Relaxed surfaces of HgTi2Cu (P4/nmm)

Miller indices refer to the conventional cell with roughly a = 3.1 Å, c = 13.9 Å. A slab's termination, or an adsorbate's site, needn't be the most stable one. Unless it was free, the lattice is the bulk crystal's, which may come from another functional.

A (100) slab (6 Cu, 6 Hg and 12 Ti atoms), relaxed in r2SCAN:
24
Lattice="3.1183 0 0 0 13.5594 0 0 0 22.4956" pbc="T T F"
Hg 0.78 12.076 7.202
Ti 0.78 3.268 7.453
Cu 0.78 6.189 7.503
Ti 0.78 9.014 7.565
Hg 2.339 0.979 8.291
Ti 2.339 4.822 8.943
Cu 2.339 7.53 8.94
Ti 2.339 10.606 9.059
Ti 0.78 2.915 10.288
Cu 0.78 6.206 10.479
Hg 0.78 12.547 10.525
Ti 0.78 8.897 10.603
Ti 2.339 4.662 11.893
Hg 2.339 1.013 11.97
Cu 2.339 7.354 12.017
Ti 2.339 10.644 12.208
Ti 0.78 2.954 13.436
Cu 0.78 6.029 13.556
Ti 0.78 8.738 13.552
Hg 0.78 12.58 14.205
Ti 2.339 4.545 14.931
Cu 2.339 7.37 14.992
Ti 2.339 10.291 15.042
Hg 2.339 1.483 15.293

A (100) slab with F added as an adsorbate (12 Cu, 1 F, 12 Hg and 24 Ti atoms), relaxed in r2SCAN with the first 24 atoms held:
49
Lattice="6.2365 0 0 0 13.5594 0 0 0 22.4956" pbc="T T F"
Hg 0.78 12.076 5.952
Hg 3.898 12.076 5.952
Ti 0.78 3.268 6.203
Ti 3.898 3.268 6.203
Cu 0.78 6.189 6.253
Cu 3.898 6.189 6.253
Ti 0.78 9.014 6.315
Ti 3.898 9.014 6.315
Hg 2.339 0.979 7.041
Hg 5.457 0.979 7.041
Ti 2.339 4.822 7.693
Ti 5.457 4.822 7.693
Cu 2.339 7.53 7.69
Cu 5.457 7.53 7.69
Ti 2.339 10.606 7.809
Ti 5.457 10.606 7.809
Ti 0.78 2.915 9.038
Ti 3.898 2.915 9.038
Cu 0.78 6.206 9.229
Cu 3.898 6.206 9.229
Hg 0.78 12.547 9.275
Hg 3.898 12.547 9.275
Ti 0.78 8.897 9.353
Ti 3.898 8.897 9.353
Ti 2.337 4.665 10.643
Ti 5.458 4.665 10.643
Hg 2.353 1.027 10.679
Hg 5.443 1.027 10.679
Cu 2.358 7.363 10.774
Cu 5.437 7.363 10.774
Ti 2.339 10.639 10.958
Ti 5.457 10.639 10.958
Ti 0.78 2.928 12.188
Ti 3.898 2.971 12.173
Cu 0.78 6.019 12.284
Cu 3.898 6.027 12.316
Ti 0.78 8.741 12.29
Ti 3.898 8.759 12.355
Hg 0.78 12.598 12.625
Hg 3.898 12.458 13.05
Ti 2.329 4.536 13.676
Ti 5.467 4.536 13.676
Cu 2.317 7.343 13.725
Cu 5.478 7.343 13.725
Ti 2.216 10.283 13.925
Ti 5.579 10.283 13.925
Hg 2.346 1.416 13.982
Hg 5.449 1.416 13.982
F 0.78 10.536 15.269

A (100) slab with F added as an adsorbate (12 Cu, 1 F, 12 Hg and 24 Ti atoms), relaxed in r2SCAN with the first 24 atoms held:
49
Lattice="6.2365 0 0 0 13.5594 0 0 0 22.4956" pbc="T T F"
Hg 0.78 12.076 5.952
Hg 3.898 12.076 5.952
Ti 0.78 3.268 6.203
Ti 3.898 3.268 6.203
Cu 0.78 6.189 6.253
Cu 3.898 6.189 6.253
Ti 0.78 9.014 6.315
Ti 3.898 9.014 6.315
Hg 2.339 0.979 7.041
Hg 5.457 0.979 7.041
Ti 2.339 4.822 7.693
Ti 5.457 4.822 7.693
Cu 2.339 7.53 7.69
Cu 5.457 7.53 7.69
Ti 2.339 10.606 7.809
Ti 5.457 10.606 7.809
Ti 0.78 2.915 9.038
Ti 3.898 2.915 9.038
Cu 0.78 6.206 9.229
Cu 3.898 6.206 9.229
Hg 0.78 12.547 9.275
Hg 3.898 12.547 9.275
Ti 0.78 8.897 9.353
Ti 3.898 8.897 9.353
Ti 2.339 4.666 10.639
Ti 5.457 4.672 10.643
Hg 2.339 1.017 10.699
Hg 5.457 1.019 10.692
Cu 2.339 7.363 10.766
Cu 5.457 7.375 10.778
Ti 2.339 10.641 10.931
Ti 5.457 10.63 10.957
Ti 0.778 2.954 12.178
Ti 3.9 2.954 12.178
Cu 0.784 6.031 12.296
Cu 3.893 6.031 12.296
Ti 0.804 8.759 12.327
Ti 3.873 8.759 12.327
Hg 0.785 12.562 12.817
Hg 3.892 12.562 12.817
Ti 2.339 4.54 13.676
Ti 5.457 4.548 13.674
Cu 2.339 7.336 13.745
Cu 5.457 7.358 13.708
Ti 5.457 10.326 13.814
Hg 5.457 1.441 14
Hg 2.339 1.46 14.015
Ti 2.339 10.346 13.992
F 2.339 10.272 15.786
